Relaxed point defects in NbNiSi (Pnma)

Each is one defect in a periodic cell, named by the atoms that it adds and removes. Nearby atoms may have rearranged, and its site needn't be the most stable one. Unless it was free, the lattice is the bulk crystal's, which may come from another functional.

One Nb vacancy (Nb15Ni16Si16), relaxed in r2SCAN:
47
Lattice="-6.2137 0 7.0479 -6.2137 0 -7.0479 6.2137 -7.3386 0" pbc="T T T"
Si -1.637 -4.634 -6.183
Nb -2.999 -2.754 -4.776
Si -4.889 -0.858 -4.459
Ni -0.918 -4.557 -3.97
Ni -7.131 -0.947 -3.97
Ni 0.917 -6.421 -3.101
Ni -5.308 -2.716 -3.095
Si -1.383 -6.421 -2.709
Si -7.618 -2.754 -2.678
Si -1.405 -2.75 -2.678
Nb -3.251 -4.602 -2.267
Nb -9.465 -0.902 -2.267
Nb -3.263 -0.894 -2.328
Nb -6.341 -4.572 -1.266
Nb -0.141 -4.592 -1.249
Nb -6.355 -0.912 -1.249
Si 1.721 -6.421 -0.855
Si -4.485 -2.727 -0.856
Si -4.568 -6.421 -0.728
Ni -2.209 -6.421 -0.454
Ni -8.414 -2.782 -0.454
Ni -2.2 -2.722 -0.454
Ni 4.027 -6.421 -0.415
Ni -4.019 -4.551 0.428
Ni 2.211 -4.595 0.441
Ni -10.233 -0.953 0.428
Ni -4.003 -0.909 0.441
Si -1.744 -4.576 0.816
Si -7.958 -0.928 0.816
Si -1.637 -0.87 0.864
Nb 0.123 -6.421 1.239
Nb 0.126 -2.781 1.223
Nb -6.088 -2.723 1.223
Nb -2.968 -6.421 2.274
Nb 3.211 -6.421 2.284
Nb -2.999 -2.75 2.272
Si -4.889 -4.646 2.589
Si 1.367 -4.587 2.695
Si -4.846 -0.916 2.695
Ni -0.943 -4.583 3.058
Ni -7.157 -0.921 3.058
Ni 0.942 -6.421 3.993
Ni -5.308 -2.788 3.953
Si -1.365 -6.421 4.374
Nb -3.263 -4.61 4.72
Nb -6.341 -0.932 5.782
Si -4.485 -2.777 6.192

One Ni vacancy (Nb16Ni15Si16), relaxed in r2SCAN:
47
Lattice="-6.2137 0 7.0479 -6.2137 0 -7.0479 6.2137 -7.3386 0" pbc="T T T"
Si -1.761 -4.577 -6.239
Nb 0.119 -6.421 -5.799
Nb -3.017 -2.728 -4.78
Si -4.896 -0.818 -4.247
Ni -0.982 -4.571 -4.03
Ni -7.195 -0.932 -4.03
Ni -5.265 -2.729 -3.044
Si -1.292 -6.421 -2.752
Si -1.363 -2.758 -2.716
Si -7.577 -2.746 -2.716
Nb -3.22 -4.597 -2.291
Nb -9.434 -0.907 -2.291
Nb -3.2 -0.928 -2.256
Nb -0.101 -4.629 -1.276
Nb -6.315 -0.875 -1.276
Nb -6.331 -4.587 -1.249
Si 1.752 -6.421 -0.879
Si -4.474 -6.421 -0.825
Si -4.469 -2.759 -0.816
Ni -2.18 -6.421 -0.474
Ni 4.068 -6.421 -0.472
Ni -2.153 -2.768 -0.482
Ni -8.366 -2.736 -0.482
Ni -4.048 -4.591 0.482
Ni 2.147 -4.59 0.473
Ni -10.262 -0.913 0.482
Ni -4.067 -0.914 0.473
Si -1.729 -4.589 0.811
Si -7.943 -0.915 0.811
Si -1.761 -0.927 0.809
Nb 0.129 -6.421 1.222
Nb -6.094 -2.777 1.254
Nb 0.12 -2.727 1.254
Nb -3.032 -6.421 2.276
Nb 3.221 -6.421 2.274
Nb -3.017 -2.776 2.268
Si 1.355 -4.576 2.705
Si -4.859 -0.928 2.705
Si -4.896 -4.686 2.801
Ni -0.948 -4.592 3.039
Ni -7.162 -0.912 3.039
Ni 0.936 -6.421 3.987
Ni -5.265 -2.774 4.004
Si -1.375 -6.421 4.333
Nb -3.2 -4.576 4.792
Nb -6.331 -0.917 5.798
Si -4.469 -2.744 6.232

One Si vacancy (Nb16Ni16Si15), relaxed in r2SCAN:
47
Lattice="-6.2137 0 7.0479 -6.2137 0 -7.0479 6.2137 -7.3386 0" pbc="T T T"
Si -1.744 -4.58 -6.227
Nb 0.11 -6.421 -5.828
Nb -2.982 -2.736 -4.772
Si -4.826 -0.897 -4.357
Ni -0.928 -4.574 -3.993
Ni -7.142 -0.93 -3.993
Ni -5.283 -2.737 -3.067
Ni 0.946 -6.421 -3.048
Si -1.357 -6.421 -2.704
Si -7.588 -2.77 -2.708
Si -1.374 -2.734 -2.708
Nb -3.224 -4.597 -2.293
Nb -9.438 -0.907 -2.293
Nb -3.2 -0.878 -2.267
Nb -6.382 -4.645 -1.306
Nb -0.124 -4.587 -1.245
Nb -6.338 -0.917 -1.245
Si -4.496 -6.421 -0.858
Si 1.736 -6.421 -0.82
Si -4.493 -2.766 -0.849
Ni -2.18 -6.421 -0.453
Ni -2.18 -2.768 -0.462
Ni -8.393 -2.736 -0.462
Ni 4.014 -6.421 -0.445
Ni -4.042 -4.609 0.456
Ni 2.162 -4.57 0.473
Ni -10.255 -0.895 0.456
Ni -4.051 -0.934 0.473
Si -1.734 -4.597 0.841
Si -7.948 -0.907 0.841
Si -1.744 -0.923 0.821
Nb -6.091 -2.756 1.242
Nb 0.123 -2.748 1.242
Nb 0.132 -6.421 1.263
Nb 3.229 -6.421 2.281
Nb -2.982 -2.768 2.276
Nb -2.872 -6.421 2.428
Si -4.826 -4.607 2.691
Si 1.367 -4.58 2.707
Si -4.847 -0.924 2.707
Ni -0.922 -4.664 3.105
Ni -7.135 -0.84 3.105
Ni 0.841 -6.421 3.967
Ni -5.283 -2.767 3.981
Nb -3.2 -4.626 4.781
Nb -6.382 -0.859 5.742
Si -4.493 -2.738 6.199
